Relaxed structures from a DFT study of Y on Si's site in SiGe (F-43m)

They can include metastable forms and reference structures, such as a clean host or a free molecule. Learned potentials proposed many of the starting structures, and made any amorphous part.

A periodic cell (Ge128Si127Y, charge -1), relaxed in r2SCAN:
256
Lattice="-11.0935 11.0935 11.0935 11.0935 -11.0935 11.0935 11.0935 11.0935 -11.0935" pbc="T T T"
Si 6.935 9.703 -6.934
Si 12.48 9.704 -6.934
Ge 8.349 11.09 -5.576
Ge 8.319 5.547 -5.546
Ge 13.863 5.548 -5.545
Ge 5.539 8.327 -5.539
Ge 11.093 8.315 -5.547
Si 15.255 4.165 -4.156
Si 6.93 6.936 -4.157
Si 12.484 6.934 -4.158
Si 9.707 9.703 -4.162
Si 6.984 12.497 -4.212
Si 4.162 15.256 -4.164
Si 4.152 9.714 -4.143
Ge 2.774 2.774 -2.775
Ge 11.093 5.546 -2.778
Ge 5.539 5.554 -2.766
Ge 8.312 8.327 -2.766
Ge 5.589 11.14 -2.816
Ge 11.092 11.092 -2.775
Si 4.161 1.387 -1.388
Si 6.935 4.159 -1.39
Si 12.48 4.159 -1.389
Si 18.025 4.155 -1.387
Si 9.707 6.931 -1.389
Si 4.152 6.95 -1.379
Si 6.916 9.714 -1.379
Si 12.479 9.705 -1.388
Si 4.195 12.549 -1.423
Si 9.705 12.479 -1.389
Si 4.152 18.02 -1.379
Si 1.386 20.797 -1.385
Ge 3.545 10.32 -0.773
Ge 8.32 0 -0.002
Ge 19.413 -0.002 0.001
Ge 0.004 2.774 0.001
Ge 5.548 2.774 -0.001
Ge 11.105 2.761 -0.001
Ge 16.637 2.77 0
Ge 2.775 5.546 -0.003
Ge 8.349 5.517 -0.002
Ge 13.865 5.546 -0.001
Ge 5.589 8.277 0.047
Ge 11.092 8.318 -0.001
Ge 8.32 11.09 -0.003
Ge 5.549 13.904 0.032
Ge 2.768 16.626 0.005
Ge -0.001 19.41 0.001
Y 1.866 12.01 0.914
Si 9.713 -1.38 1.385
Si 15.254 -1.389 1.387
Si 1.394 1.386 1.379
Si 6.933 1.386 1.386
Si 12.487 1.378 1.387
Si 18.027 1.386 1.386
Si 9.725 4.141 1.387
Si -1.386 4.161 1.386
Si 4.162 4.161 1.386
Si 15.246 4.153 1.386
Si 1.386 6.932 1.387
Si 6.984 6.881 1.404
Si 12.48 6.932 1.386
Si -1.412 9.702 1.437
Si 9.705 9.704 1.386
Si 6.934 12.48 1.387
Si 4.164 15.279 1.438
Si 1.385 18.021 1.388
Si -1.387 20.797 1.387
Si 4.195 9.67 1.457
Ge 8.326 -2.764 2.766
Ge 13.867 -2.776 2.774
Ge 0.012 -0.002 2.761
Ge 5.544 -0.001 2.77
Ge 11.097 0.001 2.775
Ge 16.641 -0.001 2.774
Ge -2.772 2.774 2.771
Ge 2.771 2.774 2.769
Ge 8.321 2.77 2.774
Ge 13.865 2.769 2.775
Ge -0.003 5.55 2.776
Ge 5.552 5.537 2.78
Ge 11.095 5.545 2.775
Ge 16.63 5.54 2.766
Ge 2.741 8.316 2.811
Ge 8.329 8.314 2.78
Ge -0.005 11.09 2.778
Ge 5.549 11.125 2.811
Ge -2.76 13.863 2.77
Ge 2.776 13.875 2.782
Ge 0.002 16.626 2.77
Ge -2.774 19.408 2.774
Ge 2.772 19.41 2.774
Si -1.368 1.387 4.141
Si 4.162 -4.157 4.165
Si 6.931 -1.388 4.156
Si 12.48 -1.389 4.161
Si 4.153 1.385 4.154
Si 9.708 1.385 4.162
Si 15.255 1.386 4.161
Si 1.387 4.161 4.159
Si 6.931 4.153 4.165
Si 12.481 4.158 4.162
Si -1.392 6.935 4.165
Si 4.162 6.929 4.163
Si 9.713 6.935 4.165
Si -4.164 9.704 4.165
Si 1.336 9.702 4.185
Si 6.937 9.704 4.164
Si -1.38 12.46 4.153
Si 4.164 12.53 4.186
Si 9.705 12.478 4.159
Si -4.152 15.249 4.156
Si 1.405 15.249 4.156
Si -1.383 18.018 4.156
Ge 8.321 -5.546 5.548
Ge 5.546 -2.77 5.55
Ge 11.087 -2.78 5.538
Ge 2.772 -0.002 5.546
Ge 8.316 -0.003 5.542
Ge 13.869 -0.003 5.546
Ge 0.002 2.774 5.545
Ge 5.537 2.766 5.541
Ge 16.646 2.779 5.538
Ge -2.775 5.545 5.548
Ge 8.319 5.547 5.545
Ge 13.869 5.55 5.542
Ge -5.551 8.32 5.55
Ge 5.543 8.322 5.548
Ge 11.1 8.329 5.541
Ge -2.774 11.096 5.547
Ge 2.768 11.098 5.533
Ge -5.542 13.867 5.546
Ge 0.003 13.863 5.533
Ge 11.091 2.775 5.55
Ge 2.775 5.542 5.55
Ge -0.003 8.298 5.576
Ge 8.324 11.09 5.55
Ge 5.568 13.869 5.577
Si 6.933 -4.159 6.935
Si 12.462 -4.213 6.881
Si 4.16 -1.385 6.937
Si 9.703 -1.39 6.929
Si 1.387 1.386 6.933
Si 6.918 1.383 6.92
Si 12.48 1.386 6.933
Si -1.38 4.165 6.935
Si 4.16 4.156 6.935
Si 9.701 4.164 6.935
Si -4.162 6.932 6.935
Si 1.389 6.92 6.948
Si 6.931 6.935 6.933
Si 12.483 6.947 6.92
Si -6.936 9.705 6.937
Si -1.392 9.704 6.937
Si 4.152 9.714 6.927
Si 9.71 9.706 6.935
Si -4.161 12.475 6.934
Si 1.385 12.48 6.928
Si 6.946 12.476 6.948
Si -1.383 15.249 6.925
Si -6.931 15.252 6.931
Ge 8.326 -8.328 8.33
Ge 11.087 -5.557 8.314
Ge 5.546 -5.544 8.324
Ge 2.772 -2.773 8.321
Ge 8.318 -2.771 8.323
Ge 13.819 -2.817 8.277
Ge 5.548 -0.001 8.323
Ge 11.055 0.031 8.317
Ge -2.765 2.779 8.314
Ge 2.773 2.77 8.323
Ge 8.29 2.775 8.299
Ge 13.835 2.81 8.317
Ge -5.55 5.548 8.323
Ge 0.006 5.54 8.329
Ge 5.542 5.549 8.321
Ge 11.091 5.576 8.299
Ge -8.32 8.318 8.323
Ge -2.777 8.32 8.324
Ge 2.774 8.323 8.318
Ge 8.317 8.323 8.321
Ge -5.548 11.094 8.321
Ge -0.001 11.094 8.317
Ge 5.543 11.092 8.318
Ge -2.774 13.867 8.315
Ge 2.772 13.867 8.317
Si 9.713 -9.709 9.714
Si 12.48 -6.933 9.705
Si 4.16 -4.157 9.709
Si 9.703 -4.165 9.704
Si 6.939 -1.379 9.715
Si 12.409 -1.423 9.671
Si 4.162 1.386 9.709
Si 9.681 1.437 9.702
Si -4.157 4.163 9.705
Si 1.387 4.153 9.714
Si 6.929 4.165 9.704
Si 12.429 4.184 9.703
Si -1.383 6.934 9.706
Si 4.157 6.937 9.706
Si 9.701 6.937 9.704
Si -4.164 9.705 9.709
Si 1.386 9.708 9.704
Si 6.929 9.709 9.706
Si -1.387 12.48 9.704
Si 4.158 12.48 9.704
Ge 8.316 -5.552 11.091
Ge 5.548 -2.771 11.093
Ge 11.055 -2.777 11.125
Ge 2.774 -0.005 11.089
Ge 8.333 0.004 11.098
Ge -0.002 2.769 11.095
Ge 5.549 2.773 11.095
Ge 11.087 2.778 11.091
Ge -2.769 5.55 11.091
Ge 2.774 5.546 11.094
Ge 8.319 5.547 11.097
Ge -5.55 8.318 11.093
Ge 0.002 8.322 11.093
Ge 5.545 8.32 11.094
Ge -8.316 11.091 11.089
Ge 2.777 11.089 11.092
Si 6.919 -4.174 12.477
Si 4.162 -1.385 12.48
Si 1.386 1.379 12.473
Si 6.938 1.387 12.481
Si -1.389 4.158 12.479
Si 4.162 4.159 12.48
Si 9.713 4.153 12.461
Si -4.147 6.948 12.477
Si 1.387 6.932 12.48
Si 6.932 6.934 12.476
Si -6.936 9.704 12.48
Ge 2.773 -2.771 13.864
Ge 8.29 -2.795 13.869
Ge -0.002 0.001 13.863
Ge 5.549 0.001 13.867
Ge -2.777 2.775 13.869
Ge 2.774 2.761 13.855
Ge -0.002 5.545 13.864
Ge 5.551 5.546 13.867
Ge -5.525 5.576 13.869
Si 6.931 -6.929 15.247
Si 4.16 -4.159 15.25
Si 1.387 -1.38 15.247
Si 1.385 4.14 15.235
Si -1.393 6.934 15.247
Si 4.162 1.386 15.253
Si -4.162 4.164 15.258
Si 4.162 6.931 15.253
Ge 2.775 0 16.64
Ge -0.002 2.77 16.639
Ge 2.776 5.516 16.611
Si 1.387 1.385 18.026
Si -1.393 4.152 18.029
Ge 0.002 -0.001 19.416

A periodic cell (Ge128Si127Y, charge -1), relaxed in HSE06:
256
Lattice="-11.1025 11.1025 11.1025 11.1025 -11.1025 11.1025 11.1025 11.1025 -11.1025" pbc="T T T"
Ge 8.321 8.336 -8.319
Si 9.712 6.943 -6.935
Si 6.94 9.721 -6.933
Si 12.489 9.712 -6.94
Ge 5.552 8.325 -5.553
Ge 8.336 11.109 -5.557
Ge 5.555 13.88 -5.556
Ge 8.329 5.548 -5.549
Ge 13.88 5.572 -5.522
Ge 11.099 8.331 -5.547
Si 15.27 4.165 -4.16
Si 6.94 6.937 -4.164
Si 4.168 9.709 -4.162
Si 9.714 9.718 -4.161
Si 6.953 12.493 -4.176
Si 4.167 15.267 -4.167
Si 12.486 6.951 -4.149
Ge 2.772 2.775 -2.773
Ge 8.329 2.776 -2.777
Ge 19.429 2.774 -2.776
Ge 5.553 5.547 -2.775
Ge 11.101 5.548 -2.777
Ge 8.33 8.324 -2.775
Ge 13.87 8.332 -2.766
Ge 5.579 11.1 -2.797
Ge 2.814 13.845 -2.779
Si 4.157 1.389 -1.381
Si 1.387 4.165 -1.386
Si 6.942 4.161 -1.388
Si 12.49 4.161 -1.39
Si 4.168 6.935 -1.39
Si 9.716 6.935 -1.388
Si 15.261 6.936 -1.388
Si 1.439 9.69 -1.391
Si 6.942 9.709 -1.39
Si 4.187 12.438 -1.391
Si 9.711 12.49 -1.386
Si 1.461 15.302 -1.424
Si 6.932 15.257 -1.38
Ge 2.771 -0.002 0.002
Ge 8.329 0.003 0
Ge 13.865 0.011 -0.002
Ge 5.55 2.777 0.001
Ge 11.097 2.779 -0.001
Ge 16.653 2.774 -0.002
Ge 13.874 5.548 0
Ge 2.775 5.554 0.002
Ge 8.326 5.551 0.001
Ge 0.004 8.341 0.004
Ge 5.549 8.328 0.004
Ge 11.1 8.327 0.001
Ge 2.773 11.105 0.006
Ge 8.323 11.101 0.002
Ge 5.536 13.873 0.004
Ge 2.814 16.657 0.033
Y 0.889 12.985 0.89
Si 9.721 -1.382 1.387
Si 15.246 -1.369 1.389
Si 1.379 1.387 1.38
Si 6.938 1.388 1.387
Si 12.482 1.395 1.388
Si 18.041 1.388 1.387
Si -1.386 4.165 1.388
Si 4.163 4.166 1.388
Si 9.712 4.164 1.389
Si 15.259 4.156 1.387
Si 1.388 6.945 1.388
Si 6.938 6.939 1.384
Si 12.489 6.939 1.387
Si -1.391 9.69 1.44
Si 4.154 9.723 1.369
Si 9.711 9.714 1.388
Si 6.932 12.489 1.388
Si 4.187 15.269 1.44
Si 1.388 18.041 1.388
Si -1.425 15.302 1.462
Ge 2.778 -2.78 2.778
Ge 13.875 -2.775 2.777
Ge 0.001 -0.002 2.772
Ge 5.549 -0.002 2.773
Ge 11.103 0.003 2.777
Ge 16.652 0.002 2.777
Ge -2.773 2.775 2.773
Ge 2.763 2.777 2.763
Ge 8.325 2.776 2.777
Ge 13.873 2.774 2.777
Ge 16.648 5.541 2.769
Ge 0.001 5.554 2.776
Ge 5.551 5.556 2.777
Ge 11.101 5.552 2.777
Ge 2.772 8.341 2.773
Ge 8.321 8.326 2.777
Ge 0.005 11.105 2.773
Ge 5.536 11.105 2.773
Ge -2.78 13.845 2.815
Ge 2.771 13.872 2.772
Ge 8.323 13.876 2.776
Ge 0.032 16.657 2.815
Si 4.144 1.386 4.144
Si 4.168 -4.166 4.169
Si 15.258 -4.166 4.17
Si 6.94 -1.394 4.156
Si 12.489 -1.387 4.165
Si -1.381 1.389 4.157
Si 9.712 1.388 4.165
Si 15.264 1.388 4.165
Si 1.388 4.166 4.164
Si 6.937 4.166 4.164
Si 12.489 4.165 4.165
Si -1.391 6.935 4.168
Si 4.159 6.947 4.16
Si 9.711 6.94 4.164
Si -4.162 9.709 4.169
Si 1.368 9.723 4.155
Si 6.93 9.718 4.16
Si -1.392 12.438 4.188
Si 4.154 12.509 4.154
Si 9.711 12.489 4.164
Si -4.168 15.267 4.168
Si 1.439 15.269 4.188
Ge 11.099 -2.78 5.546
Ge 8.321 -0.008 5.542
Ge 5.521 2.778 5.522
Ge 13.885 5.556 5.542
Ge 0.003 8.328 5.55
Ge 11.099 8.356 5.521
Ge 2.772 11.105 5.537
Ge 0.004 13.873 5.537
Ge 5.549 13.874 5.55
Ge 8.33 -5.553 5.554
Ge 5.552 -2.775 5.552
Ge 2.773 -0.002 5.55
Ge 13.88 -0.003 5.555
Ge 0.001 2.777 5.551
Ge 11.1 2.777 5.552
Ge -2.775 5.547 5.554
Ge 8.335 5.542 5.562
Ge 2.776 5.556 5.551
Ge -5.553 8.325 5.552
Ge 5.553 8.324 5.553
Ge -2.797 11.1 5.58
Ge 8.321 11.101 5.551
Ge -5.557 13.88 5.556
Si 9.716 -6.939 6.943
Si 15.261 -6.939 6.941
Si 6.94 -4.164 6.941
Si 12.486 -4.178 6.926
Si 4.156 -1.394 6.941
Si 9.712 -1.393 6.935
Si 1.387 1.388 6.939
Si 6.885 1.367 6.886
Si 12.49 1.387 6.939
Si -1.389 4.161 6.943
Si 4.163 4.166 6.938
Si -4.164 6.937 6.941
Si 1.383 6.939 6.939
Si 6.942 6.935 6.943
Si 12.51 6.992 6.885
Si -6.934 9.721 6.941
Si -1.391 9.709 6.943
Si 4.159 9.718 6.93
Si 9.711 9.714 6.938
Si 1.388 12.489 6.933
Si 6.938 12.494 6.938
Si -1.38 15.257 6.933
Si 9.724 4.153 6.961
Si -4.177 12.493 6.954
Ge 5.554 -5.553 8.331
Ge 11.101 -5.55 8.33
Ge 8.329 -2.779 8.33
Ge 13.88 -2.805 8.306
Ge -0.001 0.003 8.33
Ge 5.541 -0.008 8.322
Ge 11.135 -0.04 8.324
Ge 8.281 2.723 8.282
Ge -2.778 2.776 8.33
Ge 2.776 2.776 8.325
Ge -5.549 5.548 8.33
Ge 5.561 5.542 8.336
Ge 0.001 5.551 8.327
Ge 11.154 5.596 8.282
Ge -8.32 8.336 8.322
Ge -2.775 8.324 8.33
Ge 2.776 8.326 8.322
Ge 8.335 8.316 8.336
Ge -5.557 11.109 8.337
Ge 0.001 11.102 8.324
Ge 5.551 11.101 8.322
Ge 11.101 11.101 8.325
Ge 2.776 13.876 8.324
Si 6.942 -6.939 9.717
Si 9.722 -4.157 9.723
Si 1.386 -1.382 9.722
Si 6.935 -1.393 9.713
Si 9.677 1.314 9.678
Si 4.164 1.388 9.713
Si 1.388 4.164 9.713
Si 6.961 4.153 9.725
Si -6.935 6.943 9.713
Si -1.389 6.935 9.717
Si 4.163 6.94 9.712
Si 9.724 6.916 9.724
Si -4.162 9.718 9.714
Si 1.388 9.714 9.712
Si 6.938 9.714 9.712
Si 12.489 9.713 9.713
Si -1.386 12.49 9.712
Si 4.163 12.489 9.712
Si 9.712 12.489 9.713
Ge 10.303 3.575 10.303
Ge 11.097 -8.326 11.098
Ge 8.329 -5.55 11.102
Ge 5.546 -2.78 11.1
Ge 2.776 0.003 11.104
Ge 8.323 -0.04 11.135
Ge -0.002 2.779 11.098
Ge 5.551 2.777 11.1
Ge -2.778 5.548 11.102
Ge 2.776 5.552 11.102
Ge -5.548 8.331 11.1
Ge 0.001 8.327 11.101
Ge 11.1 8.325 11.1
Ge 5.521 8.356 11.1
Ge 8.325 11.101 11.102
Ge 8.281 5.596 11.155
Si 6.926 -4.178 12.487
Si 4.165 -1.387 12.49
Si 1.387 1.395 12.483
Si 6.938 1.387 12.491
Si -1.391 4.161 12.491
Si 4.164 4.165 12.49
Si 1.387 6.939 12.49
Si -4.15 6.951 12.487
Si 6.885 6.992 12.511
Si -6.941 9.712 12.49
Si 9.712 9.712 12.49
Ge 2.776 -2.775 13.876
Ge 8.305 -2.805 13.88
Ge -0.002 0.012 13.866
Ge 5.554 -0.003 13.881
Ge 2.776 2.774 13.874
Ge -0.001 5.548 13.875
Ge -5.523 5.572 13.88
Ge 5.541 5.556 13.886
Ge -2.767 8.332 13.871
Si 1.388 -1.369 15.247
Si 6.941 -6.939 15.262
Si 4.169 -4.166 15.259
Si 4.165 1.388 15.265
Si -4.161 4.165 15.271
Si 1.386 4.156 15.26
Si -1.389 6.936 15.262
Ge 2.768 5.541 16.649
Ge 2.776 0.002 16.653
Ge -0.002 2.774 16.653
Si 1.387 1.388 18.041

A periodic cell (Ge128Si127Y, charge +1), relaxed in DD-r2SCAN (7.7% exact exchange):
256
Lattice="-11.077 11.077 11.077 11.077 -11.077 11.077 11.077 11.077 -11.077" pbc="T T T"
Ge 8.303 8.32 -8.304
Ge 8.299 13.845 -8.3
Si 9.685 6.942 -6.907
Si 6.921 9.702 -6.92
Si 6.916 15.234 -6.915
Ge 8.308 5.537 -5.535
Ge 5.545 8.301 -5.544
Ge 11.08 8.316 -5.53
Ge 8.323 11.074 -5.545
Ge 5.532 13.846 -5.526
Si 12.466 6.916 -4.163
Si 6.952 12.474 -4.17
Si 4.149 4.147 -4.147
Si 6.925 6.921 -4.149
Si 9.699 9.697 -4.147
Si 4.157 15.234 -4.124
Ge 2.766 2.764 -2.763
Ge 5.546 5.525 -2.77
Ge 11.083 5.53 -2.782
Ge 16.612 5.535 -2.773
Ge 8.32 8.299 -2.77
Ge 13.844 8.301 -2.773
Ge 5.588 11.052 -2.81
Ge 2.748 13.825 -2.749
Si 20.764 1.387 -1.386
Si 1.38 4.146 -1.381
Si 6.934 4.14 -1.387
Si 12.465 4.15 -1.391
Si 17.996 4.152 -1.388
Si 4.164 6.9 -1.374
Si 9.705 6.911 -1.387
Si 15.228 6.92 -1.388
Si 6.945 9.681 -1.374
Si 12.464 9.687 -1.386
Si 4.226 12.457 -1.398
Ge 3.213 10.633 -0.243
Ge 2.776 0.002 0.004
Ge 13.837 0.009 -0.008
Ge 19.378 0.006 -0.001
Ge 5.545 2.763 -0.001
Ge 11.085 2.76 -0.008
Ge 16.611 2.768 -0.003
Ge 2.769 5.524 0.004
Ge 8.343 5.502 -0.008
Ge 13.845 5.534 -0.003
Ge 5.621 8.225 0.001
Ge -0.02 8.291 0.034
Ge 11.082 8.301 -0.001
Ge 8.321 11.077 0.004
Ge 5.554 13.865 0.034
Ge 2.788 16.632 0.034
Ge -0.001 19.399 0.004
Y 1.384 12.461 0.524
Si 4.16 -1.382 1.39
Si 9.697 -1.38 1.383
Si 15.209 -1.364 1.39
Si 20.763 -1.375 1.385
Si 1.384 1.384 1.381
Si 6.927 1.38 1.385
Si 12.461 1.384 1.385
Si 17.995 1.389 1.385
Si 4.16 4.144 1.385
Si 9.713 4.132 1.39
Si 15.226 4.149 1.383
Si -1.391 4.15 1.39
Si 1.389 6.906 1.391
Si 6.982 6.863 1.402
Si 12.466 6.918 1.385
Si -1.39 9.687 1.434
Si 9.701 9.686 1.385
Si 6.94 12.457 1.391
Si 4.158 15.235 1.434
Si 1.38 18.017 1.391
Si 4.296 9.549 1.5
Ge 0.056 11.134 2.67
Ge 2.712 13.789 2.67
Ge 2.775 -2.764 2.776
Ge 8.317 -2.76 2.77
Ge 13.84 -2.766 2.771
Ge 0.003 0.001 2.767
Ge 5.546 0.001 2.777
Ge 11.078 0.001 2.768
Ge 16.612 0.006 2.771
Ge 2.766 2.768 2.767
Ge 8.31 2.763 2.771
Ge 13.844 2.767 2.768
Ge -0.007 5.532 2.776
Ge 5.542 5.526 2.773
Ge 11.082 5.535 2.771
Ge 16.605 5.528 2.77
Ge 2.75 8.277 2.805
Ge 8.32 8.303 2.773
Ge 13.845 8.3 2.777
Ge 5.569 11.095 2.805
Ge -2.8 13.828 2.805
Ge 0.018 16.646 2.805
Si -1.379 1.388 4.149
Si 4.147 1.381 4.149
Si 1.353 9.724 4.12
Si -1.353 12.43 4.12
Si 4.122 12.492 4.12
Si 1.415 15.199 4.12
Si 4.158 -4.155 4.155
Si 15.221 -4.153 4.157
Si 9.689 -4.148 4.162
Si 1.384 -1.382 4.155
Si 6.929 -1.388 4.162
Si 12.455 -1.385 4.156
Si 9.692 1.378 4.156
Si 15.23 1.391 4.156
Si 6.924 4.144 4.157
Si 1.385 4.151 4.155
Si 12.467 4.154 4.156
Si -1.39 6.924 4.155
Si 4.16 6.904 4.17
Si 9.702 6.921 4.157
Si 15.233 6.917 4.162
Si -4.153 9.687 4.155
Si 6.942 9.686 4.17
Ge 8.307 -5.538 5.542
Ge 5.539 -2.769 5.542
Ge 2.768 0 5.54
Ge 13.849 -0.003 5.533
Ge 0.001 2.768 5.54
Ge 5.523 2.772 5.532
Ge 11.074 2.772 5.533
Ge -2.77 5.538 5.542
Ge 2.765 5.53 5.547
Ge 8.3 5.545 5.533
Ge -5.539 8.307 5.542
Ge 0.004 8.317 5.522
Ge 5.537 8.309 5.542
Ge 11.074 8.323 5.532
Ge -2.76 11.081 5.522
Ge 2.762 11.083 5.509
Ge 8.316 11.081 5.547
Ge -5.547 13.842 5.547
Ge 0.006 13.84 5.509
Ge 5.529 13.842 5.522
Ge 2.764 16.606 5.522
Ge 11.076 -2.763 5.551
Ge 8.313 -0.001 5.551
Ge 13.846 5.532 5.551
Si 6.922 -4.155 6.926
Si 12.449 -4.184 6.907
Si 4.149 -1.389 6.923
Si 15.234 -1.388 6.912
Si 1.384 1.384 6.925
Si 6.893 1.372 6.907
Si 12.461 1.384 6.913
Si 4.147 4.149 6.93
Si -1.381 4.157 6.923
Si 9.688 4.157 6.912
Si -4.153 6.924 6.926
Si 1.38 6.93 6.914
Si 6.921 6.925 6.928
Si 12.473 6.953 6.907
Si -6.92 9.696 6.923
Si -1.384 9.693 6.912
Si 4.143 9.702 6.908
Si 9.697 9.699 6.93
Si -4.148 12.457 6.914
Si 1.384 12.461 6.907
Si 6.916 12.466 6.914
Si -1.375 15.221 6.908
Si 4.152 15.23 6.912
Si 9.688 -1.389 6.953
Ge 11.071 -5.549 8.312
Ge 8.301 -2.776 8.325
Ge 13.871 -2.819 8.267
Ge 0.004 0.002 8.314
Ge 5.527 -0.006 8.313
Ge 11.097 0.021 8.328
Ge -2.759 2.774 8.312
Ge 2.764 2.766 8.314
Ge 8.257 2.794 8.267
Ge -5.532 5.545 8.325
Ge 0.002 5.545 8.304
Ge 5.525 5.546 8.307
Ge 11.052 5.588 8.267
Ge -8.303 8.318 8.312
Ge -2.766 8.311 8.304
Ge 2.762 8.316 8.295
Ge 8.299 8.321 8.307
Ge -5.533 11.079 8.304
Ge 0.001 11.078 8.295
Ge 5.53 11.083 8.295
Ge -2.761 13.84 8.295
Ge 2.768 13.845 8.295
Ge 8.301 13.844 8.304
Si 9.691 -4.163 9.699
Si 12.466 -1.458 9.679
Si 6.914 -1.386 9.699
Si -1.378 1.388 9.697
Si 4.146 1.38 9.696
Si 9.619 1.389 9.679
Si -4.145 4.154 9.699
Si 1.382 4.159 9.691
Si 6.9 4.165 9.703
Si 12.456 4.226 9.679
Si -6.923 6.932 9.699
Si -1.383 6.926 9.689
Si 4.14 6.935 9.69
Si 9.681 6.945 9.703
Si -9.689 9.7 9.697
Si -4.151 9.694 9.689
Si 1.38 9.696 9.686
Si 6.911 9.706 9.69
Si -6.918 12.459 9.691
Si -1.381 12.457 9.686
Si 4.149 12.465 9.686
Ge 10.633 3.213 10.834
Ge 11.069 -8.31 11.081
Ge 8.301 -5.546 11.081
Ge 5.531 -2.776 11.081
Ge 2.767 -0.008 11.081
Ge 8.291 -0.019 11.111
Ge 0.002 2.777 11.081
Ge 5.524 2.769 11.081
Ge -2.762 5.545 11.081
Ge 2.763 5.545 11.076
Ge 8.224 5.621 11.078
Ge -5.533 8.315 11.081
Ge 0 8.311 11.074
Ge 5.502 8.343 11.069
Ge -2.766 11.077 11.074
Si 6.908 -4.168 12.462
Si 4.15 -1.391 12.467
Si 1.384 1.384 12.458
Si 6.905 1.389 12.468
Si -1.382 4.16 12.467
Si 4.144 4.16 12.462
Si -4.14 6.937 12.462
Si 1.38 6.928 12.462
Si 6.863 6.983 12.479
Si 9.549 4.296 12.577
Ge 8.285 -2.791 13.844
Ge 0.001 0.003 13.844
Ge 2.767 2.766 13.844
Ge -5.517 5.56 13.844
Ge 5.532 -0.007 13.853
Ge -2.764 2.776 13.853
Ge 0.001 5.546 13.854
Ge 5.525 5.542 13.85
Si 1.387 -1.378 15.226
Si -1.382 1.384 15.232
Si 4.15 1.385 15.232
Si 1.381 4.147 15.226
Si -4.155 4.158 15.232
Si 6.904 4.16 15.247
Ge 2.768 0.001 16.617
Ge 0 2.768 16.617
Ge 2.771 5.523 16.609
Si 1.384 1.384 18.002
Si -1.389 4.15 18
Ge 0.002 0.004 19.391
